Relaxed surfaces of CoIr (I41/amd)

Miller indices refer to the conventional cell with roughly a = 3.7 Å, c = 7.4 Å. A slab's termination, or an adsorbate's site, needn't be the most stable one. Unless it was free, the lattice is the bulk crystal's, which may come from another functional.

A (112) slab (8 Co and 8 Ir atoms, net moment 19.1 μB), relaxed in r2SCAN:
16
Lattice="4.523 0 0 0 5.2324 0 0 0 20.7224" pbc="T T F"
Ir 1.476 0.025 7.186
Ir 3.738 1.283 7.186
Co 1.506 2.619 7.2
Co 3.768 3.922 7.2
Co 4.511 0.014 9.248
Co 2.25 1.294 9.248
Ir 4.514 2.618 9.287
Ir 2.253 3.923 9.287
Ir 3.019 0.002 11.436
Ir 0.757 1.307 11.436
Co 3.022 2.63 11.474
Co 0.76 3.911 11.474
Co 1.503 0.003 13.523
Co 3.765 1.305 13.523
Ir 1.534 2.641 13.537
Ir 3.795 3.9 13.537

A (112) slab with O added as an adsorbate (16 Co, 16 Ir and 1 O atoms, net moment 37.4 μB), relaxed in r2SCAN with the first 16 atoms held:
33
Lattice="4.523 5.2324 0 -4.523 5.2324 0 0 0 20.7224" pbc="T T F"
Ir -0.785 1.283 5.936
Co 1.506 2.619 5.95
Co -0.755 3.922 5.95
Ir -3.047 5.257 5.936
Ir 1.476 5.257 5.936
Ir -0.785 6.516 5.936
Co 1.506 7.851 5.95
Co -0.755 9.154 5.95
Co -0.012 0.014 7.998
Ir -0.009 2.618 8.037
Ir -2.27 3.923 8.037
Ir 2.253 3.923 8.037
Co -0.012 5.246 7.998
Co -2.273 6.527 7.998
Co 2.25 6.527 7.998
Ir -0.009 7.85 8.037
Ir 3.034 5.251 10.139
Ir 0.752 1.317 10.187
Co -1.484 2.64 10.232
Co 0.771 3.943 10.218
Ir -1.492 5.26 10.159
Ir 0.775 6.542 10.194
Co -1.466 7.889 10.238
Co 0.732 9.165 10.212
Co -0.746 1.387 12.341
Ir 1.508 2.625 12.257
Ir -0.727 3.931 12.275
Co -2.945 5.28 12.261
Co 1.439 5.293 12.341
Co -0.756 6.591 12.258
Ir 1.503 7.965 12.261
Ir -0.727 9.144 12.356
O 2.982 5.33 13.459

A (112) slab with O added as an adsorbate (16 Co, 16 Ir and 1 O atoms, net moment 36.3 μB), relaxed in r2SCAN with the first 16 atoms held:
33
Lattice="4.523 5.2324 0 -4.523 5.2324 0 0 0 20.7224" pbc="T T F"
Ir -0.785 1.283 5.936
Co 1.506 2.619 5.95
Co -0.755 3.922 5.95
Ir -3.047 5.257 5.936
Ir 1.476 5.257 5.936
Ir -0.785 6.516 5.936
Co 1.506 7.851 5.95
Co -0.755 9.154 5.95
Co -0.012 0.014 7.998
Ir -0.009 2.618 8.037
Ir -2.27 3.923 8.037
Ir 2.253 3.923 8.037
Co -0.012 5.246 7.998
Co -2.273 6.527 7.998
Co 2.25 6.527 7.998
Ir -0.009 7.85 8.037
Ir 0.742 1.306 10.176
Co -1.509 2.637 10.181
Co 0.724 3.917 10.168
Ir -1.531 5.247 10.19
Ir 3.018 5.233 10.18
Ir 0.739 6.534 10.168
Co -1.488 7.857 10.198
Co 0.721 9.137 10.21
Ir 1.54 2.711 12.219
Co 1.444 5.25 12.239
Co -0.78 6.576 12.244
Ir 1.546 7.84 12.246
Ir -0.746 3.917 12.263
Co -0.753 1.358 12.396
Co -2.948 5.283 12.356
Ir -0.759 9.119 12.365
O -4.446 5.271 13.483

A (112) slab with O added as an adsorbate (16 Co, 16 Ir and 1 O atoms, net moment 37.3 μB), relaxed in r2SCAN with the first 16 atoms held:
33
Lattice="4.523 5.2324 0 -4.523 5.2324 0 0 0 20.7224" pbc="T T F"
Ir -0.785 1.283 5.936
Co 1.506 2.619 5.95
Co -0.755 3.922 5.95
Ir -3.047 5.257 5.936
Ir 1.476 5.257 5.936
Ir -0.785 6.516 5.936
Co 1.506 7.851 5.95
Co -0.755 9.154 5.95
Co -0.012 0.014 7.998
Ir -0.009 2.618 8.037
Ir -2.27 3.923 8.037
Ir 2.253 3.923 8.037
Co -0.012 5.246 7.998
Co -2.273 6.527 7.998
Co 2.25 6.527 7.998
Ir -0.009 7.85 8.037
Ir 0.762 1.319 10.19
Co -1.515 2.623 10.184
Co 0.771 3.901 10.216
Ir -1.518 5.244 10.199
Ir 3.016 5.221 10.184
Ir 0.731 6.54 10.191
Co -1.519 7.873 10.198
Co 0.727 9.133 10.219
Co -3.079 5.171 12.227
Co 1.474 5.25 12.248
Co -0.778 1.285 12.253
Ir -0.715 3.867 12.266
Co -0.729 6.461 12.338
Ir 1.572 7.862 12.251
Ir -0.737 9.18 12.338
Ir 1.447 2.585 12.367
O -1.491 7.736 13.526

A (112) slab with CO added as an adsorbate (1 C, 16 Co, 16 Ir and 1 O atoms, net moment 37 μB), relaxed in r2SCAN with the first 16 atoms held:
34
Lattice="4.523 5.2324 0 -4.523 5.2324 0 0 0 20.7224" pbc="T T F"
Ir -0.785 1.283 5.936
Co 1.506 2.619 5.95
Co -0.755 3.922 5.95
Ir -3.047 5.257 5.936
Ir 1.476 5.257 5.936
Ir -0.785 6.516 5.936
Co 1.506 7.851 5.95
Co -0.755 9.154 5.95
Co -0.012 0.014 7.998
Ir -0.009 2.618 8.037
Ir -2.27 3.923 8.037
Ir 2.253 3.923 8.037
Co -0.012 5.246 7.998
Co -2.273 6.527 7.998
Co 2.25 6.527 7.998
Ir -0.009 7.85 8.037
Ir 0.748 1.292 10.184
Co -1.517 2.622 10.186
Co 0.747 3.903 10.185
Ir -1.505 5.242 10.187
Ir 3.031 5.206 10.177
Ir 0.759 6.53 10.178
Co -1.491 7.844 10.222
Co 0.745 9.138 10.214
Co 1.471 5.229 12.237
Co -0.76 1.313 12.272
Ir 1.514 2.642 12.252
Ir -0.742 3.89 12.254
Co -2.995 5.235 12.272
Co -0.779 6.537 12.269
Ir 1.544 7.853 12.259
Ir -0.75 9.169 12.53
C -0.686 9.168 14.368
O -0.656 9.179 15.518
